Relaxed surfaces of Pt2In3 (P63/mmc)

Miller indices refer to the conventional cell with roughly a = 4.3 Å, c = 13.1 Å. A slab's termination, or an adsorbate's site, needn't be the most stable one. Unless it was free, the lattice is the bulk crystal's, which may come from another functional.

A (0001) slab (6 In and 4 Pt atoms), relaxed in RPBE:
10
Lattice="4.4549 0 0 -2.2274 3.858 0 0 0 25.7404" pbc="T T F"
In 2.227 1.286 7.162
Pt 0 2.572 8.155
In 0 0 9.56
Pt 0 2.572 10.938
In 2.227 1.286 11.954
In 0 2.572 13.787
Pt 2.227 1.286 14.802
In 0 0 16.181
Pt 2.227 1.286 17.585
In 0 2.572 18.578

A (0001) slab with CO2H added as an adsorbate (1 C, 1 H, 18 In, 2 O and 12 Pt atoms), relaxed in RPBE with the first 21 atoms held:
34
Lattice="0 7.7161 0 -6.6823 3.858 0 0 0 25.7404" pbc="T T F"
In -2.227 1.286 5.912
In -4.455 5.144 5.912
In 0 5.144 5.912
Pt -4.455 2.572 6.905
Pt 0 2.572 6.905
Pt -2.227 6.43 6.905
In 0 0 8.31
In -2.227 3.858 8.31
In -4.455 7.716 8.31
Pt -4.455 2.572 9.688
Pt 0 2.572 9.688
Pt -2.227 6.43 9.688
In -2.227 1.286 10.704
In -4.455 5.144 10.704
In 0 5.144 10.704
In -4.455 2.572 12.537
In 0 2.572 12.537
In -2.227 6.43 12.537
Pt -2.227 1.286 13.552
Pt -4.455 5.144 13.552
Pt 0 5.144 13.552
In -6.616 3.884 14.894
In -2.294 3.884 14.894
In -4.455 7.653 14.865
Pt -6.663 8.992 16.283
Pt -2.247 8.991 16.284
Pt -4.456 5.117 16.593
In -0.154 2.642 17.238
In -2.075 6.499 17.239
In -4.455 10.025 17.375
C -4.457 4.921 18.624
O -4.456 3.835 19.252
O -4.461 6.063 19.408
H -4.462 5.752 20.341
